Monoclinic Zr4Pd3Au from first principles

The starting structure is a guess, made by putting other elements into another crystal's structure, and relaxing or resizing it with learned potentials.

Structure relaxed by r2SCAN in our DFT code. Relaxed separately: the hybrid HSE06 (our DFT code), PBEsol (our DFT code) and the machine-learned potential MACE-MPA-0.

Computing times, on virtual CPUs of a shared AMD EPYC server
Method | k-points | One run
r2SCAN (our DFT code) | 7×8×6 | 2.8 min on 1 CPU
PBEsol (our DFT code) | 7×8×6 | 1.7 min on 1 CPU
MS-PBEl (VASP) | 7×8×6 | not given
r2SCAN+D3(BJ)-ATM (our DFT code) | 7×8×6 | 2.3 min on 1 CPU
HSE06 (our DFT code) | 6×7×5 | 1.7 min on 6 CPUs
MACE-MPA-0 | n/a | under 1 s on 1 CPU
One run is the wall time to compute the 8-atom cell from scratch, at fixed geometry with those k-points, plus any analysis of its bands, orbitals and charges, which differs between methods.

HSE06 tends to make a metal's bands too wide and its moments too large, so a GGA is often nearer to measurement. The density of states is a broadened average over interpolated bands, and can be 20% or more from the value at the Fermi level itself.

Property | Method and value
Formation energy (eV/atom) | r2SCAN gives −0.650, HSE06 gives −0.702, PBEsol gives −0.636, MACE-MPA-0 gives −0.599
Volume per atom (Å³) | r2SCAN gives 19.34, HSE06 gives 19.26, PBEsol gives 18.78, MACE-MPA-0 gives 19.54
Bulk modulus (GPa) | MACE-MPA-0 gives 111
Density of states at E_F (states/eV per atom) | r2SCAN gives 0.92, HSE06 gives 0.68, PBEsol gives 0.99

It has no band gap in r2SCAN. It has none in HSE06 either. The force field EAM has no result, as it relaxes the crystal to another structure.

At 0 K, MACE-MPA-0 finds it unstable, with imaginary vibration in a supercell of 64 atoms (down to 47i cm⁻¹).

The crystal is monoclinic (Pm). Its primitive cell in POSCAR format:
Zr4Pd3Au
1.0
5.5153 0 0.0327
0 4.4098 0
-0.04 0 6.361
Zr Pd Au
4 3 1
Direct
0.0014 0 0.0024
0.7744 0 0.4899
0.4952 0.5 0.8463
0.2863 0.5 0.3413
0.488 0 0.1227
0.2943 0 0.6224
0.7931 0.5 0.2159
0.9872 0.5 0.7156